Relaxed crystal structures

KCr5Se8 (C2/m), relaxed in r2SCAN:
{"group": "C2/m", "cell": {"a": 18.954, "b": 3.677, "c": 9.099, "beta": 105.37}, "sites": [["K", "2a", 0, 0, 0], ["Cr", "2d", 0, 0.5, 0.5], ["Cr", "4i", 0.1579, 0, 0.4746], ["Cr", "4i", 0.2045, 0, 0.8344], ["Se", "4i", 0.076, 0, 0.6512], ["Se", "4i", 0.262, 0, 0.3442], ["Se", "4i", 0.3297, 0, 0.0113], ["Se", "4i", 0.4161, 0, 0.6769]]}

KCr5Te8 (C2/m), relaxed in r2SCAN:
{"group": "C2/m", "cell": {"a": 20.65, "b": 4.007, "c": 9.693, "beta": 105.29}, "sites": [["K", "2a", 0, 0, 0], ["Cr", "2d", 0, 0.5, 0.5], ["Cr", "4i", 0.1583, 0, 0.478], ["Cr", "4i", 0.2043, 0, 0.8307], ["Te", "4i", 0.0748, 0, 0.654], ["Te", "4i", 0.2617, 0, 0.3446], ["Te", "4i", 0.3293, 0, 0.0099], ["Te", "4i", 0.4156, 0, 0.6779]]}

LiCr5Se8 (C2/m), relaxed in r2SCAN:
{"group": "C2/m", "cell": {"a": 12.609, "b": 7.33, "c": 7.437, "beta": 125.2}, "sites": [["Li", "2d", 0, 0.5, 0.5], ["Cr", "2a", 0, 0, 0], ["Cr", "2b", 0, 0.5, 0], ["Cr", "4e", 0.25, 0.25, 0], ["Cr", "2c", 0, 0, 0.5], ["Se", "4i", 0.2444, 0, 0.2304], ["Se", "4i", 0.7497, 0, 0.235], ["Se", "8j", 0.9955, 0.2428, 0.2374]]}

NaCr5Se8 (C2/m), relaxed in r2SCAN:
{"group": "C2/m", "cell": {"a": 24.391, "b": 3.666, "c": 6.658, "beta": 91.81}, "sites": [["Na", "2a", 0, 0, 0], ["Cr", "2d", 0, 0.5, 0.5], ["Cr", "4i", 0.1241, 0, 0.3809], ["Cr", "4i", 0.2462, 0, 0.7519], ["Se", "4i", 0.0603, 0, 0.6558], ["Se", "4i", 0.1964, 0, 0.0915], ["Se", "4i", 0.3095, 0, 0.4528], ["Se", "4i", 0.4299, 0, 0.7781]]}

LiCr5Se8 (C2/m), relaxed in r2SCAN:
{"group": "C2/m", "cell": {"a": 24.21, "b": 3.652, "c": 6.478, "beta": 92.72}, "sites": [["Li", "2a", 0, 0, 0], ["Cr", "2d", 0, 0.5, 0.5], ["Cr", "4i", 0.1218, 0, 0.378], ["Cr", "4i", 0.2471, 0, 0.7521], ["Se", "4i", 0.0598, 0, 0.6673], ["Se", "4i", 0.1945, 0, 0.0862], ["Se", "4i", 0.3107, 0, 0.4513], ["Se", "4i", 0.4334, 0, 0.7909]]}

KCr5S8 (C2/m), relaxed in r2SCAN:
{"group": "C2/m", "cell": {"a": 17.809, "b": 3.487, "c": 8.659, "beta": 105.05}, "sites": [["K", "2a", 0, 0, 0], ["Cr", "2d", 0, 0.5, 0.5], ["Cr", "4i", 0.1569, 0, 0.4791], ["Cr", "4i", 0.2048, 0, 0.8327], ["S", "4i", 0.0745, 0, 0.6546], ["S", "4i", 0.2614, 0, 0.3457], ["S", "4i", 0.3291, 0, 0.0138], ["S", "4i", 0.4146, 0, 0.675]]}
